Relaxed structures: Fm-3m SrF2(110) on Pna21 ZnCl2(010)

3 cells of SrF2(110) on 2 of ZnCl2(010), with [001] along [001]; the film is strained by +4.9% and +4.0% in the plane and −3.7% along its normal. The learned potential PET-MAD placed the film on the substrate, for up to three pairs of terminations. DFT then relaxed up to 6 Å on each side of the interface, with the rest of the substrate held and the rest of the film rigid, and the same atoms of each slab alone.

The interface (40 Cl, 54 F, 27 Sr and 20 Zn atoms), relaxed in r2SCAN+rVV10:
141
Lattice="6.0558 0 0 0 12.7346 0 0 0 50.4" pbc="T T F"
Cl 3.925 2.832 7.539
Cl 3.925 9.199 7.539
Cl 0.866 0.463 7.779
Cl 0.866 6.831 7.779
Zn 2.947 1.141 8.307
Zn 2.947 7.508 8.307
Zn 0.008 5.844 9.641
Cl 3.795 5.902 9.646
Zn 0.008 12.212 9.641
Cl 3.795 12.269 9.646
Cl 0.779 3.71 9.737
Cl 0.779 10.078 9.737
Cl 0.765 0.525 11.529
Cl 0.765 6.892 11.529
Zn 0.001 2.659 11.592
Cl 3.779 2.723 11.588
Zn 0.001 9.026 11.592
Cl 3.779 9.091 11.588
Cl 0.743 3.648 13.496
Zn 3.016 3.723 13.483
Cl 3.781 5.857 13.503
Cl 0.743 10.015 13.496
Zn 3.016 10.09 13.483
Cl 3.781 12.224 13.503
Cl 3.781 2.673 15.349
Cl 3.781 9.041 15.349
Cl 0.743 0.464 15.356
Zn 3.016 0.539 15.37
Cl 0.743 6.832 15.356
Zn 3.016 6.907 15.37
Zn 6.044 5.828 17.248
Zn 6.044 12.195 17.248
Cl 0.754 3.694 17.269
Cl 3.771 5.903 17.262
Cl 0.754 10.061 17.269
Cl 3.771 12.27 17.262
Cl 0.754 0.51 19.114
Zn 6.044 2.644 19.135
Cl 3.771 2.719 19.122
Cl 0.754 6.878 19.114
Zn 6.044 9.011 19.135
Cl 3.771 9.087 19.122
Cl 0.737 3.686 21.011
Zn 3.001 3.811 20.956
Cl 3.822 12.089 21.045
Cl 3.489 6.022 21.115
Cl 0.778 9.852 21.101
Zn 3.052 9.954 21.105
Cl 3.962 2.658 22.633
Zn 3.021 0.591 22.765
Cl 0.805 0.327 22.912
Cl 3.84 9.004 23.04
Zn 3.289 6.791 23.238
Cl 4.48 5.451 24.588
Cl 1.422 6.906 24.616
Cl 3.944 0.105 24.794
Cl 1.391 2.934 24.918
Zn 0.259 0.657 25.172
Zn 0.78 4.958 25.69
Cl 0.788 11.428 26.138
F 5.747 1.454 26.866
F 5.491 4.847 27.117
F 2.242 4.956 27.104
Sr 3.727 2.778 27.223
Sr 3.638 11.006 27.238
Sr 3.707 7.032 27.251
F 2.344 8.964 27.301
F 5.051 8.986 27.284
F 2.939 0.61 27.729
Sr 0.793 0.585 29.024
F 5.205 2.833 29.15
F 2.158 2.853 29.106
F 5.237 6.882 29.139
Sr 0.668 9.103 29.054
F 5.224 11.297 29.075
F 2.174 6.902 29.162
F 2.132 11.138 29.196
Sr 0.708 4.857 29.251
F 2.251 0.632 31.069
F 5.259 0.627 31.056
Sr 3.729 2.711 31.113
F 2.271 4.852 31.147
F 5.201 4.861 31.144
Sr 3.717 7 31.13
F 2.236 9.074 31.097
F 5.199 9.11 31.066
Sr 3.731 11.243 31.089
Sr 0.697 0.615 33.067
F 2.177 2.739 33.067
F 5.273 2.737 33.067
Sr 0.697 4.86 33.067
F 2.177 6.984 33.067
F 5.273 6.982 33.067
Sr 0.697 9.105 33.067
F 2.177 11.229 33.067
F 5.273 11.226 33.067
F 2.245 0.614 35.032
F 5.205 0.616 35.032
Sr 3.725 2.738 35.032
F 2.245 4.859 35.032
F 5.205 4.861 35.032
Sr 3.725 6.983 35.032
F 2.245 9.104 35.032
F 5.205 9.106 35.032
Sr 3.725 11.228 35.032
Sr 0.697 0.615 36.997
F 2.177 2.739 36.997
F 5.273 2.737 36.997
Sr 0.697 4.86 36.997
F 2.177 6.984 36.997
F 5.273 6.982 36.997
Sr 0.697 9.105 36.997
F 2.177 11.229 36.997
F 5.273 11.226 36.997
Sr 3.725 2.739 38.929
Sr 3.725 6.984 38.929
Sr 3.725 11.228 38.929
F 2.243 0.614 38.972
F 5.21 0.614 38.972
F 2.243 4.859 38.972
F 5.21 4.859 38.972
F 2.243 9.104 38.972
F 5.21 9.104 38.972
F 2.17 2.736 40.9
F 5.278 2.735 40.9
F 2.17 6.981 40.9
F 5.278 6.98 40.9
F 2.17 11.226 40.9
F 5.278 11.225 40.9
Sr 0.698 0.613 41.016
Sr 0.698 4.858 41.016
Sr 0.698 9.103 41.016
Sr 3.725 2.734 42.72
Sr 3.725 6.979 42.72
Sr 3.725 11.223 42.72
F 2.37 0.612 42.85
F 2.37 4.857 42.85
F 2.37 9.101 42.85
F 5.087 0.612 42.854
F 5.087 4.857 42.854
F 5.087 9.101 42.854

The strained slab of Fm-3m SrF2(110) alone (54 F and 27 Sr atoms), relaxed in r2SCAN+rVV10:
81
Lattice="6.0558 0 0 0 12.7346 0 0 0 28.8" pbc="T T F"
F 2.359 0.613 6.578
F 5.077 0.613 6.581
F 2.359 4.858 6.578
F 5.077 4.858 6.581
F 2.359 9.102 6.578
F 5.077 9.102 6.581
Sr 3.722 2.735 6.711
Sr 3.722 6.98 6.711
Sr 3.722 11.225 6.711
Sr 0.693 0.614 8.415
Sr 0.693 4.859 8.415
Sr 0.693 9.104 8.415
F 2.167 2.737 8.531
F 5.275 2.736 8.531
F 2.167 6.982 8.531
F 5.275 6.981 8.531
F 2.167 11.226 8.531
F 5.275 11.225 8.531
F 2.237 0.615 10.46
F 5.204 0.615 10.461
Sr 3.72 2.738 10.502
F 2.237 4.86 10.46
F 5.204 4.86 10.461
Sr 3.72 6.983 10.502
F 2.237 9.105 10.46
F 5.204 9.105 10.461
Sr 3.72 11.228 10.502
Sr 0.692 0.616 12.435
F 2.172 2.74 12.435
F 5.268 2.737 12.435
Sr 0.692 4.861 12.435
F 2.172 6.984 12.435
F 5.268 6.982 12.435
Sr 0.692 9.106 12.435
F 2.172 11.229 12.435
F 5.268 11.227 12.435
F 2.24 0.615 14.4
F 5.2 0.617 14.4
Sr 3.72 2.739 14.4
F 2.24 4.86 14.4
F 5.2 4.862 14.4
Sr 3.72 6.983 14.4
F 2.24 9.105 14.4
F 5.2 9.107 14.4
Sr 3.72 11.228 14.4
Sr 0.692 0.616 16.365
F 2.172 2.74 16.365
F 5.268 2.737 16.365
Sr 0.692 4.861 16.365
F 2.172 6.984 16.365
F 5.268 6.982 16.365
Sr 0.692 9.106 16.365
F 2.172 11.229 16.365
F 5.268 11.227 16.365
F 2.238 0.615 18.34
F 5.205 0.615 18.341
Sr 3.72 2.739 18.297
F 2.238 4.86 18.34
F 5.205 4.859 18.341
Sr 3.72 6.984 18.297
F 2.238 9.104 18.34
F 5.205 9.104 18.341
Sr 3.72 11.229 18.297
F 2.165 2.737 20.268
F 5.273 2.736 20.269
F 2.165 6.982 20.268
F 5.273 6.981 20.269
F 2.165 11.227 20.268
F 5.273 11.225 20.269
Sr 0.693 0.614 20.384
Sr 0.693 4.859 20.384
Sr 0.693 9.104 20.384
Sr 3.72 2.734 22.088
Sr 3.72 6.979 22.088
Sr 3.72 11.224 22.088
F 2.365 0.612 22.218
F 5.082 0.612 22.222
F 2.365 4.857 22.218
F 5.082 4.857 22.222
F 2.365 9.102 22.218
F 5.082 9.102 22.222

The interface (40 Cl, 54 F, 27 Sr and 20 Zn atoms), relaxed in r2SCAN+rVV10:
141
Lattice="6.0558 0 0 0 12.7346 0 0 0 50.4" pbc="T T F"
Cl 0.786 3.21 7.527
Cl 0.786 9.578 7.527
Cl 3.706 5.823 8.05
Cl 3.706 12.19 8.05
Zn 2.578 3.917 8.367
Zn 2.578 10.285 8.367
Cl 3.825 2.721 9.835
Cl 3.825 9.088 9.835
Cl 0.764 0.401 9.91
Zn 3.042 0.617 9.904
Cl 0.764 6.768 9.91
Zn 3.042 6.984 9.904
Zn 0.004 5.832 11.83
Cl 3.786 5.943 11.796
Zn 0.004 12.199 11.83
Cl 3.786 12.31 11.796
Cl 0.75 3.685 11.853
Cl 0.75 10.053 11.853
Cl 0.754 0.51 13.706
Zn 6.044 2.644 13.727
Cl 3.771 2.719 13.713
Cl 0.754 6.878 13.706
Zn 6.044 9.011 13.727
Cl 3.771 9.087 13.713
Cl 0.743 3.648 15.619
Zn 3.016 3.723 15.605
Cl 3.781 5.857 15.626
Cl 0.743 10.015 15.619
Zn 3.016 10.09 15.605
Cl 3.781 12.224 15.626
Cl 0.743 0.464 17.479
Zn 3.016 0.539 17.492
Cl 3.781 2.673 17.471
Cl 0.743 6.832 17.479
Zn 3.016 6.907 17.492
Cl 3.781 9.041 17.471
Cl 0.754 3.694 19.391
Zn 6.044 5.828 19.371
Cl 3.771 5.903 19.384
Cl 0.754 10.061 19.391
Zn 6.044 12.195 19.371
Cl 3.771 12.27 19.384
Cl 0.764 0.552 21.212
Cl 0.772 6.846 21.235
Zn 0.01 8.969 21.246
Zn 0.042 2.699 21.318
Cl 3.786 8.978 21.286
Cl 3.823 2.88 21.424
Cl 0.757 10.15 23.025
Zn 3.026 10.238 22.988
Cl 3.855 12.321 23.083
Cl 0.779 3.623 23.27
Zn 3.047 3.758 23.383
Cl 3.92 5.808 23.706
Cl 0.717 7.061 24.712
Cl 3.684 9.427 25.038
Cl 0.805 0.107 25.087
Zn 3.027 0.243 25.099
Cl 3.658 2.459 25.184
Zn 2.834 7.222 25.178
F 3.829 12.35 26.722
F 3.552 7.129 26.919
F 1.302 4.181 27.196
Sr 5.906 10.649 27.209
Sr 5.997 2.197 27.297
Sr 5.867 6.138 27.357
F 4.61 4.137 27.473
F 0.669 8.433 27.568
F 0.539 12.706 28.052
F 4.324 10.393 28.948
F 4.362 1.864 29.07
Sr 2.869 4.169 29.121
Sr 2.722 8.295 29.121
F 1.45 10.466 29.149
Sr 2.77 12.616 29.15
F 1.479 2.122 29.205
F 1.376 6.202 29.224
F 4.337 6.302 29.29
Sr 5.87 1.966 31.1
F 1.273 4.115 31.142
F 4.394 4.061 31.104
F 1.249 8.346 31.114
F 4.321 8.416 31.089
Sr 5.85 10.459 31.08
F 4.344 12.537 31.072
F 1.276 12.595 31.121
Sr 5.864 6.216 31.164
F 1.354 1.974 33.074
F 4.314 1.976 33.074
Sr 2.834 4.098 33.074
F 1.354 6.219 33.074
F 4.314 6.221 33.074
Sr 2.834 8.343 33.074
F 1.354 10.464 33.074
F 4.314 10.466 33.074
Sr 2.834 12.588 33.074
Sr 5.862 1.976 35.039
F 1.286 4.099 35.039
F 4.382 4.097 35.039
Sr 5.862 6.221 35.039
F 1.286 8.344 35.039
F 4.382 8.342 35.039
Sr 5.862 10.465 35.039
F 1.286 12.589 35.039
F 4.382 12.587 35.039
F 1.354 1.974 37.004
F 4.314 1.976 37.004
Sr 2.834 4.098 37.004
F 1.354 6.219 37.004
F 4.314 6.221 37.004
Sr 2.834 8.343 37.004
F 1.354 10.464 37.004
F 4.314 10.466 37.004
Sr 2.834 12.588 37.004
Sr 5.862 1.976 38.936
Sr 5.862 6.221 38.936
Sr 5.862 10.466 38.936
F 1.291 4.096 38.979
F 4.38 4.097 38.979
F 1.291 8.341 38.979
F 4.38 8.341 38.979
F 1.291 12.586 38.979
F 4.38 12.586 38.979
F 1.36 1.973 40.907
F 4.308 1.974 40.907
F 1.36 6.218 40.907
F 4.308 6.219 40.907
F 1.36 10.462 40.907
F 4.308 10.464 40.907
Sr 2.835 4.096 41.023
Sr 2.835 8.341 41.023
Sr 2.835 12.585 41.023
Sr 5.863 1.971 42.727
Sr 5.863 6.216 42.727
Sr 5.863 10.461 42.727
F 1.168 4.094 42.861
F 4.507 4.094 42.857
F 1.168 8.339 42.861
F 4.507 8.339 42.857
F 1.168 12.584 42.861
F 4.507 12.584 42.857
